Relaxed crystal structures

RhZnPb (Pnma), relaxed in r2SCAN:
{"group": "Pnma", "cell": {"a": 6.237, "b": 3.99, "c": 8.608}, "sites": [["Pb", "4c", 0.0642, 0.25, 0.6537], ["Zn", "4c", 0.1252, 0.25, 0.0325], ["Rh", "4c", 0.2564, 0.25, 0.3413]]}

PdAuPb (Pnma), relaxed in r2SCAN:
{"group": "Pnma", "cell": {"a": 5.53, "b": 4.502, "c": 9.646}, "sites": [["Au", "4c", 0.9441, 0.25, 0.7841], ["Pd", "4c", 0.2638, 0.25, 0.3481], ["Pb", "4c", 0.2713, 0.25, 0.0443]]}

PdCuPb (Cmcm), relaxed in r2SCAN:
{"group": "Cmcm", "cell": {"a": 4.291, "b": 9.509, "c": 5.25}, "sites": [["Pd", "4c", 0, 0.4192, 0.25], ["Cu", "4a", 0, 0, 0], ["Pb", "4c", 0, 0.7136, 0.25]]}

PtAgPb (Cmcm), relaxed in r2SCAN:
{"group": "Cmcm", "cell": {"a": 4.351, "b": 9.798, "c": 5.645}, "sites": [["Pt", "4c", 0, 0.3883, 0.25], ["Ag", "4a", 0, 0, 0], ["Pb", "4c", 0, 0.6967, 0.25]]}

RhCdPb (Pnma), relaxed in r2SCAN:
{"group": "Pnma", "cell": {"a": 6.668, "b": 3.894, "c": 9.438}, "sites": [["Pb", "4c", 0.0287, 0.25, 0.6704], ["Cd", "4c", 0.1499, 0.25, 0.0424], ["Rh", "4c", 0.2711, 0.25, 0.3299]]}

MgRhPb (Pnma), relaxed in r2SCAN:
{"group": "Pnma", "cell": {"a": 6.478, "b": 4.105, "c": 8.624}, "sites": [["Pb", "4c", 0.0537, 0.25, 0.6651], ["Mg", "4c", 0.1449, 0.25, 0.0423], ["Rh", "4c", 0.2531, 0.25, 0.3466]]}

PtZnPb (Pnma), relaxed in r2SCAN:
{"group": "Pnma", "cell": {"a": 7.001, "b": 3.915, "c": 8.432}, "sites": [["Pb", "4c", 0.052, 0.25, 0.6664], ["Zn", "4c", 0.1225, 0.25, 0.056], ["Pt", "4c", 0.2621, 0.25, 0.3678]]}
